Relaxed point defects in Cu2CdSiTe2Se2 (C2)

Each is one defect in a periodic cell, named by the atoms that it adds and removes. Nearby atoms may have rearranged, and its site needn't be the most stable one. Unless it was free, the lattice is the bulk crystal's, which may come from another functional.

One Se vacancy (Cd6Cu12Se11Si6Te12, charge +2), relaxed in r2SCAN+rVV10:
47
Lattice="-3.6326 8.883 -5.3158 3.6326 8.883 5.3158 5.3828 0 -10.5085" pbc="T T T"
Se 2.32 7.245 -13.672
Cu 2.905 8.818 -11.965
Te 1.185 10.587 -11.335
Cd -0.885 8.773 -10.528
Cd 5.384 17.648 -10.445
Te 3.203 7.541 -9.759
Te 3.279 13.472 -9.8
Cu 1.419 5.832 -9.083
Cu 1.465 11.801 -9.117
Se -0.345 7.283 -8.408
Se 5.954 10.218 -8.422
Si 3.805 2.999 -7.9
Si 4.033 9.054 -7.899
Si 4.048 14.918 -7.862
Se 2.019 4.303 -7.372
Se 2.119 10.25 -7.408
Cu 0.272 8.863 -6.721
Cu 6.498 11.721 -6.662
Cu 6.883 6.358 -6.212
Te 4.709 7.522 -5.999
Te -1.555 10.495 -6.002
Te 4.787 13.456 -5.947
Cd 2.62 11.784 -5.281
Cd 2.633 5.77 -5.22
Te 0.569 13.59 -4.56
Te 0.596 7.568 -4.54
Te 6.826 10.431 -4.508
Cu -0.636 11.549 -3.939
Cu 5.011 8.736 -3.792
Cu -1.15 5.885 -3.735
Se 3.265 10.276 -3.162
Se 3.27 4.313 -3.107
Si 1.375 3.089 -2.611
Si 1.386 9.034 -2.635
Si 1.384 14.966 -2.599
Se -0.61 4.192 -2.118
Se -0.555 10.182 -2.067
Se 5.812 7.309 -2.048
Cu 3.94 5.922 -1.484
Cu 3.771 11.814 -1.404
Te 2.18 7.593 -0.728
Te 2.086 13.536 -0.644
Cd -0.162 6.186 -0.523
Cd 0.008 11.766 -0.006
Te 4.291 10.539 0.74
Cu 2.457 8.91 1.412
Se 3.169 7.407 3.131

One Se vacancy (Cd6Cu12Se11Si6Te12, charge -2), relaxed in r2SCAN+rVV10:
47
Lattice="-3.6326 8.883 -5.3158 3.6326 8.883 5.3158 5.3828 0 -10.5085" pbc="T T T"
Cd 1.768 8.913 -15.755
Se 2.305 7.298 -13.705
Cu 2.97 8.811 -11.909
Te 1.149 10.588 -11.45
Cd -0.891 8.88 -10.623
Cd 5.284 11.738 -10.551
Te 3.545 7.383 -9.854
Te 3.221 13.532 -9.862
Cu 1.401 11.789 -9.212
Cu 1.536 5.979 -9.133
Cd 6.027 4.83 -8.754
Se -0.321 7.377 -8.457
Se 5.907 10.242 -8.428
Si 3.919 3.312 -8.077
Si 3.998 8.968 -7.994
Si 4.015 14.971 -7.91
Se 2.127 10.262 -7.458
Se 1.865 4.279 -7.438
Cu 6.651 11.823 -6.751
Cu 0.22 8.952 -6.712
Cu 6.882 6.09 -6.638
Te 4.756 7.444 -6.08
Te -1.54 10.677 -5.975
Te 4.844 13.522 -6.007
Cd 2.584 5.759 -5.361
Cd 2.799 11.727 -5.312
Te 0.561 7.571 -4.582
Te 6.788 10.479 -4.558
Te 0.786 13.582 -4.638
Cu 5.049 8.738 -3.886
Cu -1.189 5.851 -3.78
Cu -1.005 12.012 -3.828
Se 3.208 4.339 -3.171
Se 3.217 10.186 -3.166
Si 1.418 15.021 -2.654
Si 1.25 3.18 -2.639
Si 1.321 8.98 -2.606
Se -0.596 10.276 -2.208
Se 5.737 7.309 -2.078
Se -0.516 4.423 -1.976
Cu 3.789 5.985 -1.47
Cu 3.705 11.757 -1.413
Te 1.83 7.423 -0.731
Te 2.001 13.52 -0.692
Te 4.205 10.519 0.759
Cu 2.357 8.838 1.305
Se 3.238 7.49 3.136

One Se vacancy (Cd6Cu12Se11Si6Te12, charge -1, atomic moments summing to 0.6 μB), relaxed in r2SCAN+rVV10:
47
Lattice="-3.6326 8.883 -5.3158 3.6326 8.883 5.3158 5.3828 0 -10.5085" pbc="T T T"
Se 2.3 7.277 -13.711
Cu 2.973 8.794 -11.926
Te 1.159 10.548 -11.396
Cd 5.341 11.741 -10.543
Cd 5.358 17.721 -10.471
Te 3.567 7.388 -9.857
Te 3.246 13.51 -9.869
Cu 1.414 11.817 -9.194
Cu 1.562 5.984 -9.145
Cd 6.005 4.856 -8.809
Se -0.328 7.345 -8.468
Se 5.911 10.265 -8.403
Si 4.007 3.201 -8.021
Si 3.999 8.991 -8.001
Si 4.008 14.963 -7.913
Se 2.013 4.302 -7.451
Se 2.111 10.258 -7.47
Cu 0.225 8.93 -6.727
Cu 6.635 11.859 -6.729
Cu 6.811 6.158 -6.578
Te 4.734 7.518 -6.039
Te -1.588 10.61 -6.012
Te 4.796 13.516 -5.994
Cd 2.598 5.78 -5.322
Cd 2.728 11.729 -5.318
Cd 2.702 17.727 -5.292
Te 0.554 7.578 -4.583
Te 6.823 10.501 -4.551
Te 0.684 13.585 -4.636
Cu -1.002 11.898 -3.892
Cu -1.183 5.847 -3.778
Cu 5.054 8.798 -3.837
Se 3.204 4.334 -3.158
Se 3.21 10.227 -3.156
Si 1.403 15.002 -2.653
Si 1.236 3.184 -2.642
Si 1.322 8.986 -2.614
Se -0.598 10.269 -2.186
Se 5.729 7.307 -2.086
Se -0.517 4.436 -1.962
Cu 3.791 5.997 -1.486
Cu 3.803 11.809 -1.446
Te 1.846 7.445 -0.729
Te 2.047 13.518 -0.704
Te 4.207 10.542 0.736
Cu 2.354 8.886 1.291
Se 3.185 7.452 3.084

One Te vacancy (Cd6Cu12Se12Si6Te11, charge +2), relaxed in r2SCAN+rVV10:
47
Lattice="-3.6326 8.883 -5.3158 3.6326 8.883 5.3158 5.3828 0 -10.5085" pbc="T T T"
Se 2.242 7.325 -13.775
Cu 3.333 8.484 -12.07
Cd 5.324 11.753 -10.504
Te 3.208 7.575 -9.769
Te 3.234 13.495 -9.847
Cu 1.813 5.516 -9.009
Si 3.697 3.799 -8.566
Cu 1.615 12.087 -8.565
Se 6.008 10.2 -8.482
Se 5.912 4.345 -8.419
Se -0.22 7.033 -8.394
Si 4.092 9.067 -7.908
Si 4.023 14.959 -7.905
Se 2.132 10.18 -7.364
Se 2.102 4.2 -7.029
Cu 6.585 5.914 -6.759
Cu 0.271 8.736 -6.777
Cu 6.59 11.719 -6.764
Te -1.467 10.492 -6.087
Te 4.88 7.634 -5.982
Te 4.819 13.444 -6.028
Cd 2.629 11.808 -5.294
Cd 2.762 6.042 -5.169
Cd 2.47 17.32 -5.04
Te 0.538 7.575 -4.517
Te 6.82 10.578 -4.481
Te 0.543 13.513 -4.533
Cu -1.234 11.78 -3.914
Cu -1.247 5.919 -3.762
Cu 5.003 8.887 -3.769
Se 3.173 10.29 -3.161
Se 3.241 4.391 -3.132
Si 1.373 3.13 -2.622
Si 1.286 9.066 -2.626
Si 1.373 14.876 -2.567
Se -0.57 4.283 -2.13
Se 5.791 7.356 -2.087
Se -0.647 10.275 -2.131
Cu 3.945 5.93 -1.424
Cu 3.731 11.752 -1.386
Te 2.128 7.605 -0.736
Te 2.051 13.465 -0.603
Cd 0.017 5.925 -0.09
Te 4.366 10.518 0.74
Cu 2.562 8.829 1.453
Se 3.133 7.289 3.205
Cd 3.616 8.918 5.264

One Te vacancy (Cd6Cu12Se12Si6Te11, charge -2), relaxed in r2SCAN+rVV10:
47
Lattice="-3.6326 8.883 -5.3158 3.6326 8.883 5.3158 5.3828 0 -10.5085" pbc="T T T"
Se 2.212 7.344 -13.688
Cu 3.007 8.727 -11.879
Cd 1.113 10.37 -10.974
Cd 5.361 5.731 -10.478
Cd 5.314 11.72 -10.508
Te 3.194 13.42 -9.806
Te 3.236 7.449 -9.741
Cu 1.22 5.942 -9.11
Cu 1.51 11.793 -8.827
Se -0.578 7.407 -8.601
Se 5.824 4.223 -8.363
Se 5.965 10.177 -8.432
Si 4.043 8.977 -7.878
Si 3.896 15.002 -7.885
Si 3.886 2.945 -7.746
Se 1.976 4.336 -7.495
Se 2.128 10.149 -7.258
Cu 0.142 8.763 -6.768
Cu 6.522 5.817 -6.707
Cu 6.514 11.811 -6.745
Te -1.584 10.53 -6.036
Te 4.736 13.502 -6.006
Te 4.749 7.509 -5.941
Cd 2.602 5.744 -5.353
Cd 8.913 8.816 -5.239
Cd 2.718 11.732 -5.168
Te 6.812 10.531 -4.554
Te 0.541 7.529 -4.549
Te 0.573 13.446 -4.536
Cu -1.324 5.918 -3.844
Cu -1.286 11.806 -3.841
Cu 5.119 8.783 -3.733
Se 3.226 4.319 -3.149
Se 3.227 10.189 -3.046
Si 1.301 3.054 -2.71
Si 1.303 8.979 -2.605
Si 1.357 14.957 -2.635
Se -0.595 4.3 -2.179
Se -0.651 10.203 -2.126
Se 5.799 7.407 -1.899
Cu 3.985 5.893 -1.438
Cu 3.886 11.755 -1.287
Te 2.07 7.491 -0.703
Te 2.04 13.448 -0.691
Te 4.575 10.354 0.718
Cu 2.584 8.873 1.414
Se 3.02 7.228 3.176

One Te vacancy (Cd6Cu12Se12Si6Te11, charge +1, atomic moments summing to 0.6 μB), relaxed in r2SCAN+rVV10:
47
Lattice="-3.6326 8.883 -5.3158 3.6326 8.883 5.3158 5.3828 0 -10.5085" pbc="T T T"
Se 2.239 7.299 -13.78
Cu 3.334 8.49 -12.097
Cd 5.31 11.749 -10.499
Te 3.213 13.493 -9.85
Te 3.216 7.601 -9.789
Cu 1.781 5.581 -9.009
Si 3.696 3.961 -8.774
Cu 1.595 12.093 -8.551
Se 5.996 10.222 -8.452
Se 5.98 4.312 -8.373
Se -0.254 7.066 -8.38
Si 4.082 9.068 -7.912
Si 4.019 14.932 -7.899
Se 2.122 10.184 -7.356
Se 2.125 4.152 -7.083
Cu 6.587 5.927 -6.752
Cu 0.26 8.744 -6.755
Cu 6.609 11.707 -6.696
Te -1.463 10.496 -6.076
Te 4.847 7.617 -5.99
Te 4.81 13.446 -6.014
Cd 2.73 5.968 -5.265
Cd 2.645 11.8 -5.288
Cd 2.414 17.317 -5.041
Te 0.554 7.553 -4.517
Te 0.561 13.507 -4.526
Te 6.876 10.543 -4.438
Cu -1.224 11.777 -3.906
Cu -1.24 5.907 -3.762
Cu 5.026 8.886 -3.792
Se 3.188 10.273 -3.161
Se 3.224 4.409 -3.132
Si 1.37 3.133 -2.605
Si 1.308 9.047 -2.629
Si 1.361 14.887 -2.56
Se -0.563 4.292 -2.109
Se 5.794 7.351 -2.097
Se -0.618 10.264 -2.14
Cu 3.962 5.928 -1.411
Cu 3.739 11.759 -1.401
Te 2.132 7.598 -0.726
Te 2.048 13.462 -0.609
Cd 0.046 5.884 -0.003
Te 4.332 10.535 0.753
Cu 2.539 8.845 1.466
Se 3.124 7.295 3.206
Cd 3.618 8.919 5.265

One Te vacancy (Cd6Cu12Se12Si6Te11, charge -1, atomic moments summing to 0.6 μB), relaxed in r2SCAN+rVV10:
47
Lattice="-3.6326 8.883 -5.3158 3.6326 8.883 5.3158 5.3828 0 -10.5085" pbc="T T T"
Se 2.183 7.282 -13.718
Cu 2.997 8.687 -11.96
Cd 1.032 10.351 -11.014
Cd 5.328 5.772 -10.513
Cd 5.348 11.716 -10.498
Te 3.181 7.501 -9.76
Te 3.219 13.429 -9.823
Cu 1.258 5.897 -9.086
Cu 1.489 11.861 -8.811
Se -0.545 7.366 -8.587
Se 5.845 4.259 -8.37
Se 5.985 10.172 -8.416
Si 4.042 9.001 -7.885
Si 3.876 14.961 -7.855
Si 3.949 2.988 -7.792
Se 2.03 4.299 -7.443
Se 2.092 10.153 -7.314
Cu 0.127 8.758 -6.769
Cu 6.533 5.844 -6.7
Cu 6.532 11.797 -6.727
Te -1.584 10.522 -6.028
Te 4.73 13.463 -5.986
Te 4.749 7.531 -5.949
Cd 2.607 5.779 -5.323
Cd 8.925 8.805 -5.247
Cd 2.665 11.721 -5.192
Te 0.528 7.535 -4.551
Te 6.826 10.52 -4.512
Te 0.558 13.452 -4.531
Cu -1.314 5.906 -3.848
Cu -1.279 11.805 -3.84
Cu 5.105 8.779 -3.721
Se 3.206 4.351 -3.125
Se 3.206 10.197 -3.068
Si 1.301 3.046 -2.697
Si 1.291 8.975 -2.606
Si 1.362 14.944 -2.628
Se -0.598 4.29 -2.177
Se -0.659 10.208 -2.12
Se 5.806 7.405 -1.889
Cu 3.976 5.921 -1.416
Cu 3.886 11.733 -1.29
Te 2.06 7.513 -0.689
Te 2.062 13.435 -0.691
Te 4.61 10.353 0.719
Cu 2.618 8.883 1.421
Se 3.034 7.231 3.175

One Cd vacancy (Cd5Cu12Se12Si6Te12, charge -2), relaxed in r2SCAN+rVV10:
47
Lattice="-3.6326 8.883 -5.3158 3.6326 8.883 5.3158 5.3828 0 -10.5085" pbc="T T T"
Se 2.323 7.281 -13.687
Cu 3.024 8.798 -11.912
Te 1.192 10.488 -11.27
Te 3.538 7.45 -9.811
Te 3.291 13.502 -9.817
Cu 1.614 5.943 -9.105
Cu 1.483 11.822 -9.102
Se 5.86 4.431 -8.522
Se -0.338 7.267 -8.45
Se 5.939 10.269 -8.346
Si 4.13 3.138 -7.878
Si 4.014 9.006 -7.94
Si 4.035 14.957 -7.872
Se 2.163 4.306 -7.384
Se 2.136 10.26 -7.379
Cu 6.564 5.851 -6.729
Cu 0.261 8.86 -6.73
Cu 6.704 11.863 -6.682
Te 4.796 7.581 -5.971
Te -1.549 10.536 -6.04
Te 4.821 13.492 -5.96
Cd 2.694 5.839 -5.259
Cd 2.692 11.793 -5.259
Cd 2.694 17.67 -5.257
Te 0.564 13.494 -4.553
Te 0.594 7.582 -4.542
Te 6.937 10.539 -4.471
Cu -1.168 5.848 -3.789
Cu 5.128 8.861 -3.782
Cu -1.317 11.863 -3.829
Se 3.225 4.307 -3.133
Se 3.254 10.264 -3.137
Si 1.261 3.137 -2.633
Si 1.376 9.009 -2.574
Si 1.354 14.957 -2.642
Se -0.553 10.266 -2.168
Se 5.724 7.265 -2.063
Se -0.471 4.428 -1.995
Cu 3.774 5.943 -1.407
Cu 3.906 11.82 -1.409
Te 1.848 7.447 -0.706
Te 2.098 13.5 -0.698
Cd 0.002 11.727 -0.004
Cd 0.004 17.671 -0.003
Te 4.194 10.49 0.76
Cu 2.356 8.803 1.391
Se 3.067 7.286 3.167

One Cd vacancy (Cd5Cu12Se12Si6Te12, charge -1, atomic moments summing to 0.8 μB), relaxed in r2SCAN+rVV10:
47
Lattice="-3.6326 8.883 -5.3158 3.6326 8.883 5.3158 5.3828 0 -10.5085" pbc="T T T"
Se 2.3 7.286 -13.665
Cu 2.991 8.812 -11.879
Te 1.175 10.509 -11.26
Te 3.57 7.432 -9.834
Te 3.281 13.507 -9.824
Cu 1.615 5.935 -9.111
Cu 1.476 11.836 -9.091
Se 5.868 4.437 -8.528
Se -0.315 7.279 -8.452
Se 5.971 10.266 -8.362
Si 4.139 3.131 -7.897
Si 4.045 9.002 -7.944
Si 4.014 14.947 -7.867
Se 2.179 4.312 -7.383
Se 2.139 10.239 -7.405
Cu 6.569 5.865 -6.742
Cu 0.256 8.867 -6.724
Cu 6.693 11.874 -6.692
Te 4.803 7.579 -5.97
Te -1.553 10.535 -6.03
Te 4.807 13.482 -5.953
Cd 2.694 5.846 -5.257
Cd 2.695 11.741 -5.258
Cd 2.695 17.669 -5.258
Te 0.583 13.482 -4.562
Te 0.586 7.576 -4.542
Te 6.939 10.533 -4.486
Cu -1.18 5.862 -3.773
Cu 5.132 8.866 -3.786
Cu -1.302 11.873 -3.823
Se 3.209 4.311 -3.132
Se 3.25 10.241 -3.109
Si 1.248 3.131 -2.619
Si 1.342 9.005 -2.573
Si 1.373 14.948 -2.649
Se -0.583 10.268 -2.152
Se 5.701 7.276 -2.06
Se -0.479 4.439 -1.985
Cu 3.769 5.933 -1.401
Cu 3.913 11.837 -1.421
Te 1.815 7.434 -0.685
Te 2.106 13.508 -0.692
Cd 0.002 11.742 -0.003
Cd 0.002 17.652 -0.003
Te 4.216 10.507 0.746
Cu 2.396 8.813 1.362
Se 3.088 7.289 3.149

One Si vacancy (Cd6Cu12Se12Si5Te12, charge -4), loosely relaxed in r2SCAN+rVV10:
47
Lattice="-3.6326 8.883 -5.3158 3.6326 8.883 5.3158 5.3828 0 -10.5085" pbc="T T T"
Se 2.299 7.332 -13.713
Cu 2.839 8.889 -11.894
Te 1.109 10.654 -11.416
Cd -0.754 8.915 -10.567
Cd 5.212 11.724 -10.543
Cd 5.47 5.668 -10.274
Te 3.323 7.514 -9.802
Te 3.2 13.53 -9.795
Cu 1.45 11.706 -9.161
Cu 1.469 5.877 -9.008
Se -0.4 7.312 -8.431
Se 5.913 10.253 -8.407
Se 5.974 4.213 -8.271
Si 4.039 8.982 -7.882
Si 4.038 14.976 -7.882
Se 2.104 4.212 -7.492
Se 2.164 10.252 -7.358
Cu 6.618 5.88 -6.76
Cu 0.258 8.876 -6.713
Cu 6.629 11.705 -6.603
Te 4.758 7.513 -5.965
Te -1.534 10.555 -6.005
Te 4.876 13.526 -5.971
Cd 2.609 5.67 -5.491
Cd 8.831 8.917 -5.195
Cd 2.863 11.723 -5.223
Te 0.63 7.534 -4.557
Te 0.732 13.477 -4.582
Te 6.968 10.656 -4.347
Cu 5.241 8.889 -3.874
Cu -1.226 5.907 -3.83
Cu -1.155 11.916 -3.822
Se 3.249 4.338 -3.153
Se 3.284 10.197 -3.082
Si 1.347 3.125 -2.628
Si 1.347 9.014 -2.628
Si 1.348 14.97 -2.629
Se -0.589 10.199 -2.178
Se -0.554 4.338 -2.104
Se 5.777 7.333 -2.052
Cu 3.919 5.907 -1.428
Cu 3.85 11.914 -1.437
Te 2.065 7.535 -0.699
Te 1.963 13.476 -0.676
Te 4.229 10.556 0.749
Cu 2.435 8.878 1.456
Se 3.1 7.317 3.175

One Si vacancy (Cd6Cu12Se12Si5Te12, charge -3, atomic moments summing to 0.7 μB), relaxed in r2SCAN+rVV10:
47
Lattice="-3.6326 8.883 -5.3158 3.6326 8.883 5.3158 5.3828 0 -10.5085" pbc="T T T"
Se 2.296 7.331 -13.727
Cu 2.849 8.879 -11.917
Te 1.133 10.653 -11.414
Cd -0.773 8.93 -10.563
Cd 5.229 11.722 -10.551
Cd 5.443 5.669 -10.295
Te 3.302 7.532 -9.794
Te 3.209 13.521 -9.796
Cu 1.45 11.707 -9.161
Cu 1.464 5.875 -9.013
Se -0.394 7.313 -8.436
Se 5.922 10.263 -8.409
Se 5.956 4.212 -8.272
Si 4.039 9.012 -7.884
Si 4.039 14.972 -7.883
Se 2.122 4.21 -7.492
Se 2.155 10.261 -7.357
Cu 6.62 5.877 -6.754
Cu 0.259 8.872 -6.713
Cu 6.629 11.708 -6.604
Te 4.776 7.532 -5.974
Te -1.525 10.558 -6.008
Te 4.867 13.52 -5.97
Cd 2.636 5.67 -5.471
Cd 8.851 8.932 -5.201
Cd 2.848 11.722 -5.214
Te 0.637 7.523 -4.565
Te 0.717 13.474 -4.576
Te 6.943 10.653 -4.351
Cu -1.227 5.909 -3.834
Cu 5.229 8.877 -3.849
Cu -1.173 11.92 -3.818
Se 3.251 4.337 -3.149
Se 3.273 10.194 -3.074
Si 1.348 3.125 -2.629
Si 1.347 8.993 -2.628
Si 1.349 14.966 -2.628
Se -0.578 10.195 -2.185
Se -0.555 4.337 -2.108
Se 5.781 7.33 -2.038
Cu 3.919 5.909 -1.423
Cu 3.868 11.919 -1.44
Te 2.057 7.523 -0.691
Te 1.978 13.473 -0.68
Te 4.221 10.557 0.751
Cu 2.434 8.873 1.457
Se 3.094 7.316 3.18

One interstitial Se atom (Cd6Cu12Se13Si6Te12, charge -2), loosely relaxed in r2SCAN+rVV10:
49
Lattice="-3.6326 8.883 -5.3158 3.6326 8.883 5.3158 5.3828 0 -10.5085" pbc="T T T"
Se 2.299 7.323 -13.731
Cu 2.917 9.19 -12.357
Te 1.119 10.786 -11.433
Cd 5.349 0.036 -10.474
Cd -0.678 8.86 -10.531
Cd 5.174 11.666 -10.487
Te 2.893 8.278 -9.994
Te 3.191 13.524 -9.77
Cu 1.427 11.781 -9.057
Cu 1.25 5.466 -8.865
Se 3.671 5.633 -8.886
Se -0.304 7.235 -8.381
Se 5.91 10.236 -8.374
Se 6.453 4.046 -8.307
Si 4.009 3.527 -8.013
Si 3.903 9.135 -7.927
Si 4.018 14.987 -7.885
Se 2.121 10.417 -7.188
Se 1.718 3.925 -7.104
Cu 6.605 5.83 -6.718
Cu 0.336 8.856 -6.73
Cu 6.625 11.796 -6.703
Te -1.483 10.505 -6.063
Te 4.76 7.564 -6.029
Te 4.872 13.542 -6.015
Cd 2.648 5.739 -5.446
Cd 2.897 11.792 -5.068
Te 0.603 7.499 -4.573
Te 0.837 13.621 -4.627
Te 6.92 10.641 -4.468
Cu -0.726 11.776 -4.033
Cu 5.189 8.854 -3.875
Cu -1.223 5.899 -3.835
Se 3.229 4.361 -3.155
Se 3.268 10.109 -3.05
Si 1.37 3.074 -2.668
Si 1.374 8.891 -2.633
Si 1.387 14.954 -2.559
Se -0.518 4.288 -2.181
Se -0.404 10.262 -2.248
Se 5.804 7.385 -2.058
Cu 3.908 5.985 -1.49
Cu 3.504 11.508 -1.139
Te 2.058 7.523 -0.633
Te 1.913 13.42 -0.614
Cd 0.335 5.459 0.062
Te 4.248 10.293 0.912
Cu 2.343 8.751 1.612
Se 3.107 7.255 3.299

One interstitial Se atom (Cd6Cu12Se13Si6Te12, charge -1, atomic moments summing to 0.7 μB), loosely relaxed in r2SCAN+rVV10:
49
Lattice="-3.6326 8.883 -5.3158 3.6326 8.883 5.3158 5.3828 0 -10.5085" pbc="T T T"
Se 2.292 7.288 -13.743
Cu 2.873 9.06 -12.254
Te 1.074 10.723 -11.415
Cd -0.8 8.841 -10.549
Cd 5.219 11.703 -10.496
Te 2.728 8.149 -9.887
Te 3.198 13.497 -9.755
Cu 1.423 11.759 -9.079
Se 3.918 5.66 -8.964
Cu 1.509 5.836 -8.963
Se -0.385 7.258 -8.384
Se 5.852 10.219 -8.383
Se 6.448 4.028 -8.25
Si 4.033 3.514 -8.035
Si 3.878 9.101 -7.86
Si 4.017 14.966 -7.878
Se 1.788 4.115 -7.214
Se 2.09 10.404 -7.201
Cu 6.639 5.827 -6.673
Cu 0.305 8.852 -6.734
Cu 6.575 11.781 -6.703
Te -1.512 10.49 -6.064
Te 4.771 7.55 -6
Te 4.857 13.545 -5.979
Cd 2.661 5.771 -5.361
Cd 8.961 8.901 -5.151
Cd 2.864 11.795 -5.108
Te 0.598 7.517 -4.569
Te 0.786 13.583 -4.597
Te 6.902 10.64 -4.462
Cu -0.758 11.705 -3.989
Cu -1.208 5.89 -3.829
Cu 5.157 8.856 -3.847
Se 3.226 4.331 -3.145
Se 3.255 10.153 -3.069
Si 1.354 3.059 -2.678
Si 1.371 8.914 -2.631
Si 1.334 14.951 -2.549
Se -0.542 4.262 -2.183
Se -0.466 10.2 -2.18
Se 5.79 7.351 -2.069
Cu 3.922 5.932 -1.479
Cu 3.639 11.625 -1.231
Te 2.114 7.547 -0.651
Te 1.954 13.433 -0.626
Cd 0.553 5.361 -0.037
Te 4.203 10.352 0.854
Cu 2.322 8.79 1.593
Se 3.073 7.282 3.279

One interstitial Te atom (Cd6Cu12Se12Si6Te13, charge -2), loosely relaxed in r2SCAN+rVV10:
49
Lattice="-3.6326 8.883 -5.3158 3.6326 8.883 5.3158 5.3828 0 -10.5085" pbc="T T T"
Se 2.374 7.15 -13.564
Cu 3.02 8.663 -11.849
Te 1.369 10.431 -11.088
Cd 4.922 11.572 -10.593
Cd 5.382 5.631 -10.422
Te 3.319 7.408 -9.671
Te 3.15 13.525 -9.681
Cu 1.223 6.099 -9.124
Cu 1.481 11.715 -8.885
Se -0.651 7.503 -8.594
Se 5.872 10.261 -8.504
Te 2.265 2.762 -8.268
Se 6.166 4.293 -8.283
Si 4.08 8.982 -7.826
Si 4.079 14.865 -7.762
Se 2.171 10.145 -7.257
Si 4.288 3.685 -7.016
Se 1.08 5.007 -7.045
Cu 6.635 11.747 -6.798
Cu 0.285 8.71 -6.729
Cu 6.603 5.97 -6.6
Te -1.432 10.468 -6.11
Te 4.869 7.715 -5.826
Te 4.863 13.399 -5.844
Cd 3.146 5.494 -5.508
Cd 2.772 11.638 -5.133
Te 7.695 10.472 -4.88
Te 0.666 13.463 -4.692
Te 0.739 7.35 -4.623
Cu -1.195 5.847 -3.982
Cu -1.103 11.777 -3.959
Cu 5.919 9.011 -3.833
Se 3.25 4.299 -3.088
Se 3.069 10.086 -3.022
Si 1.245 14.96 -2.757
Si 1.334 3.089 -2.655
Si 1.169 8.873 -2.693
Se -0.707 10.115 -2.265
Se -0.546 4.352 -2.203
Se 5.838 7.337 -2.095
Cu 3.899 6.003 -1.483
Cu 3.349 11.91 -1.476
Te 1.964 7.48 -0.721
Te 1.504 13.499 -0.705
Cd 6.233 9.072 -0.116
Cd 0.339 17.229 -0.081
Te 4.104 10.655 0.678
Cu 2.385 8.906 1.349
Se 3.006 7.313 3.025

One interstitial Te atom (Cd6Cu12Se12Si6Te13, charge -1, atomic moments summing to 0.7 μB), loosely relaxed in r2SCAN+rVV10:
49
Lattice="-3.6326 8.883 -5.3158 3.6326 8.883 5.3158 5.3828 0 -10.5085" pbc="T T T"
Se 2.376 7.175 -13.564
Cu 3.025 8.67 -11.832
Te 1.354 10.427 -11.079
Cd 5.062 11.577 -10.611
Cd 5.36 5.646 -10.418
Te 3.278 7.398 -9.661
Te 3.226 13.497 -9.734
Cu 1.141 6.105 -9.212
Cu 1.535 11.741 -8.899
Se -0.673 7.531 -8.591
Se 5.875 10.239 -8.493
Te 2.292 2.781 -8.325
Se 6.084 4.283 -8.273
Si 4.063 8.979 -7.827
Si 4.077 14.876 -7.812
Se 2.162 10.146 -7.264
Se 1.065 5 -7.131
Si 4.25 3.688 -6.947
Cu 6.631 11.756 -6.808
Cu 0.278 8.72 -6.725
Cu 6.574 5.948 -6.61
Te -1.423 10.485 -6.082
Te 4.826 13.398 -5.904
Te 4.853 7.69 -5.839
Cd 3.063 5.523 -5.446
Cd 2.731 11.649 -5.147
Te 7.643 10.44 -4.899
Te 0.629 13.469 -4.672
Te 0.751 7.383 -4.612
Cu -1.162 5.891 -3.931
Cu -1.152 11.797 -3.926
Cu 5.86 8.992 -3.845
Se 3.277 4.282 -3.075
Se 3.08 10.094 -3.033
Si 1.245 14.974 -2.764
Si 1.186 8.886 -2.671
Si 1.349 3.088 -2.643
Se -0.703 10.12 -2.255
Se -0.537 4.345 -2.192
Se 5.821 7.319 -2.117
Cu 3.895 5.994 -1.475
Cu 3.473 11.877 -1.442
Te 1.969 7.479 -0.712
Te 1.654 13.529 -0.695
Cd 6.238 9.042 -0.137
Cd 0.4 17.238 -0.083
Te 4.111 10.612 0.715
Cu 2.372 8.872 1.38
Se 3 7.289 3.063

One interstitial Cu atom (Cd6Cu13Se12Si6Te12, charge +1), relaxed in r2SCAN+rVV10:
49
Lattice="-3.6326 8.883 -5.3158 3.6326 8.883 5.3158 5.3828 0 -10.5085" pbc="T T T"
Se 2.299 7.276 -13.739
Cu 2.923 8.854 -12.078
Te 1.174 10.515 -11.268
Cd 5.36 11.809 -10.512
Cd 5.342 17.667 -10.542
Te 3.295 7.604 -9.815
Te 3.248 13.529 -9.835
Cu 1.497 11.829 -9.105
Cu 1.602 5.852 -9.024
Se 6.005 4.199 -8.479
Se -0.359 7.247 -8.46
Se 5.951 10.284 -8.397
Cu 4.079 5.739 -7.961
Si 4.032 3.058 -7.889
Si 4.028 9.122 -7.896
Si 4.028 14.961 -7.893
Se 2.116 10.289 -7.38
Se 2.081 4.236 -7.312
Cu 6.482 5.844 -6.789
Cu 0.269 8.846 -6.794
Cu 6.578 11.837 -6.688
Te -1.547 10.486 -6.059
Te 4.759 7.575 -6.002
Te 4.813 13.522 -5.96
Cd 2.713 11.8 -5.257
Cd 2.624 5.842 -5.176
Cd 2.704 17.662 -5.246
Te 0.558 7.6 -4.575
Te 0.607 13.513 -4.572
Te 6.883 10.529 -4.516
Cu -0.983 11.691 -3.902
Cu -1.198 5.904 -3.848
Cu 5.153 8.832 -3.758
Se 3.25 10.208 -3.183
Se 3.257 4.312 -3.115
Si 1.341 3.105 -2.636
Si 1.342 9.018 -2.638
Si 1.339 14.957 -2.634
Se -0.572 4.321 -2.164
Se 5.759 7.281 -2.061
Se -0.552 10.227 -2.093
Cu 3.89 5.896 -1.434
Cu 3.731 11.71 -1.408
Te 2.12 7.583 -0.711
Te 2.098 13.503 -0.71
Cd 0.051 5.831 -0.087
Te 4.231 10.507 0.77
Cu 2.418 8.859 1.484
Se 3.036 7.261 3.166
